Relaxed surfaces of ScHf3C4 (P21/m)

Miller indices refer to the conventional cell with roughly a = 5.7 Å, b = 3.3 Å, c = 43.9 Å, beta = 90.0°. A slab's termination, or an adsorbate's site, needn't be the most stable one. Unless it was free, the lattice is the bulk crystal's, which may come from another functional.

A (001) slab (32 C, 24 Hf and 8 Sc atoms), relaxed in r2SCAN with the first 50 atoms held:
64
Lattice="3.2928 0 0 0 5.6986 0 0 0 57.4147" pbc="T T F"
Hf 0.823 1.393 12.762
Hf 2.47 4.247 12.76
C 2.47 0.447 14.096
C 0.823 3.293 14.1
Hf 2.47 2.345 15.43
Hf 0.823 5.193 15.433
C 0.823 1.394 16.774
C 2.47 4.245 16.772
Hf 2.47 0.445 18.105
Hf 0.823 3.294 18.106
C 2.47 2.344 19.447
C 0.823 5.193 19.447
Hf 0.823 1.394 20.781
Hf 2.47 4.243 20.781
C 2.47 0.444 22.121
C 0.823 3.293 22.121
Hf 2.47 2.342 23.458
Hf 0.823 5.192 23.458
C 0.823 1.392 24.796
C 2.47 4.241 24.796
Hf 2.47 0.441 26.135
Hf 0.823 3.291 26.135
C 2.47 2.34 27.471
C 0.823 5.189 27.471
Hf 0.823 1.389 28.812
Hf 2.47 4.239 28.812
C 2.47 0.44 30.146
C 0.823 3.289 30.146
Hf 2.47 2.339 31.487
Hf 0.823 5.187 31.488
C 0.823 1.388 32.821
C 2.47 4.239 32.819
Hf 2.47 0.44 34.16
Hf 0.823 3.287 34.162
C 2.47 2.34 35.492
C 0.823 5.186 35.497
Hf 0.823 1.386 36.833
Hf 2.47 4.24 36.831
C 2.47 0.442 38.169
C 0.823 3.284 38.177
Hf 2.47 2.341 39.491
Hf 0.823 5.181 39.514
C 0.823 1.379 40.864
C 2.47 4.245 40.855
Sc 2.47 0.474 42.07
Sc 0.823 3.25 42.093
C 2.47 2.207 43.556
C 2.47 3.429 44.039
Sc 0.823 2.416 45.479
Sc 2.47 5.179 45.517
Sc 2.47 2.345 7.564
Sc 0.823 5.194 7.564
C 0.823 1.395 8.666
C 2.47 4.245 8.666
Hf 2.47 0.446 10.122
Hf 0.823 3.294 10.123
C 2.47 2.345 11.391
C 0.823 5.194 11.391
C 0.823 4.306 46.623
C 2.47 1.372 46.864
Sc 2.47 3.311 47.94
Sc 0.823 0.497 48.086
C 0.823 2.71 49.475
C 0.823 3.97 49.492

A (001) slab (32 C, 24 Hf and 8 Sc atoms), relaxed in r2SCAN with the first 51 atoms held:
64
Lattice="3.2928 0 0 0 5.6986 0 0 0 57.4384" pbc="T T F"
C 0.823 3.491 11.936
Sc 2.47 2.448 13.399
Sc 0.823 5.225 13.422
C 0.823 1.454 14.637
C 2.47 4.32 14.628
Hf 2.47 0.517 15.978
Hf 0.823 3.357 16.001
C 2.47 2.415 17.315
C 0.823 5.257 17.322
Hf 0.823 1.458 18.661
Hf 2.47 4.313 18.659
C 2.47 0.513 19.995
C 0.823 3.359 19.999
Hf 2.47 2.411 21.33
Hf 0.823 5.259 21.332
C 0.823 1.46 22.673
C 2.47 4.311 22.671
Hf 2.47 0.511 24.004
Hf 0.823 3.36 24.005
C 2.47 2.41 25.346
C 0.823 5.259 25.346
Hf 0.823 1.46 26.68
Hf 2.47 4.309 26.68
C 2.47 0.509 28.02
C 0.823 3.358 28.02
Hf 2.47 2.408 29.357
Hf 0.823 5.258 29.357
C 0.823 1.458 30.695
C 2.47 4.307 30.696
Hf 2.47 0.507 32.034
Hf 0.823 3.356 32.034
C 2.47 2.406 33.37
C 0.823 5.255 33.37
Hf 0.823 1.455 34.711
Hf 2.47 4.304 34.711
C 2.47 0.505 36.045
C 0.823 3.354 36.045
Hf 2.47 2.404 37.386
Hf 0.823 5.253 37.387
C 0.823 1.454 38.72
C 2.47 4.304 38.718
Hf 2.47 0.505 40.059
Hf 0.823 3.353 40.061
C 2.47 2.405 41.392
C 0.823 5.252 41.396
Hf 0.823 1.452 42.732
Hf 2.47 4.306 42.73
C 2.47 0.508 44.068
C 0.823 3.349 44.076
Hf 2.47 2.407 45.39
Hf 0.823 5.247 45.413
Sc 0.823 2.283 7.696
Sc 2.47 5.15 7.68
C 0.823 4.211 8.707
C 2.47 1.325 8.785
Sc 0.823 0.44 10.143
Sc 2.47 3.218 10.129
C 0.823 2.241 11.454
C 2.47 4.34 46.666
C 0.823 1.417 46.838
Sc 0.823 3.348 47.941
Sc 2.47 0.52 48.083
C 2.47 2.678 49.468
C 2.47 3.938 49.508
